Relaxed crystal structures

Lu3GaO6 (Cmc21), relaxed in PBE:
{"group": "Cmc2_1", "cell": {"a": 8.754, "b": 10.966, "c": 5.367}, "sites": [["Lu", "8b", 0.1934, 0.1048, 0], ["Lu", "4a", 0, 0.399, 0.0503], ["Ga", "4a", 0, 0.194, 0.4722], ["O", "8b", 0.1607, 0.5186, 0.2751], ["O", "8b", 0.1598, 0.2657, 0.2881], ["O", "4a", 0, 0.0378, 0.3239], ["O", "4a", 0, 0.2157, 0.8145]]}

Pb2GaTaO6 (R3), relaxed in PBE:
{"group": "R3", "cell": {"a": 5.681, "c": 13.965}, "sites": [["Pb", "3a", 0, 0, 0.275], ["Pb", "3a", 0, 0, 0.7719], ["Ga", "3a", 0, 0, 0.0126], ["Ta", "3a", 0, 0, 0.5112], ["O", "9b", 0.1974, 0.3417, 0.0868], ["O", "9b", 0.8114, 0.6699, 0.9202]]}

Yb2GaTaO6 (P21/c), relaxed in PBE:
{"group": "P2_1/n", "cell": {"a": 5.429, "b": 5.629, "c": 7.783, "beta": 90.37}, "sites": [["Yb", "4e", 0.9839, 0.0576, 0.2527], ["Ga", "2b", 0.5, 0, 0], ["Ta", "2c", 0, 0.5, 0], ["O", "4e", 0.097, 0.4718, 0.2508], ["O", "4e", 0.7002, 0.2956, 0.049], ["O", "4e", 0.201, 0.2051, 0.9477]]}

BiGaO3 (Pcca), relaxed in PBE:
{"group": "Pcca", "cell": {"a": 5.512, "b": 5.19, "c": 10.159}, "sites": [["Bi", "4e", 0.25, 0.5, 0.6076], ["Ga", "4d", 0.25, 0, 0.3551], ["O", "4c", 0, 0.8547, 0.25], ["O", "8f", 0.9028, 0.2682, 0.0544]]}

GaHfTaO6 (Cc), relaxed in PBE:
{"group": "Cc", "cell": {"a": 16.338, "b": 5.451, "c": 5.912, "beta": 115.58}, "sites": [["Ga", "4a", 0, 0.872, 0], ["Ta", "4a", 0.834, 0.6407, 0.457], ["Hf", "4a", 0.656, 0.86, 0.9686], ["O", "4a", 0.9151, 0.1167, -0.0096], ["O", "4a", 0.8978, 0.6277, 0.8463], ["O", "4a", 0.7295, 0.864, 0.3777], ["O", "4a", 0.7661, 0.6174, 0.0702], ["O", "4a", 0.5897, 0.1096, 0.0791], ["O", "4a", 0.5597, 0.4109, 0.3645]]}

ScHfTaO6 (Cc), relaxed in PBE:
{"group": "Cc", "cell": {"a": 16.895, "b": 5.631, "c": 5.908, "beta": 117.74}, "sites": [["Sc", "4a", 0, 0.8768, 0], ["Ta", "4a", 0.8338, 0.6338, 0.4988], ["Hf", "4a", 0.6612, 0.866, 0.9859], ["O", "4a", 0.9249, 0.138, 0.0792], ["O", "4a", 0.8935, 0.6177, 0.8922], ["O", "4a", 0.7367, 0.8628, 0.4076], ["O", "4a", 0.7679, 0.6217, 0.0962], ["O", "4a", 0.5991, 0.1174, 0.0911], ["O", "4a", 0.5663, 0.3806, 0.3996]]}

Lu3GaO6 (P21/c), relaxed in PBE:
{"group": "P2_1/n", "cell": {"a": 5.373, "b": 5.647, "c": 8.104, "beta": 91.9}, "sites": [["Lu", "4e", 0.9735, 0.0619, 0.2542], ["Ga", "2b", 0.5, 0, 0], ["Lu", "2c", 0, 0.5, 0], ["O", "4e", 0.1437, 0.4337, 0.2587], ["O", "4e", 0.6781, 0.2948, 0.0741], ["O", "4e", 0.209, 0.1861, 0.9241]]}
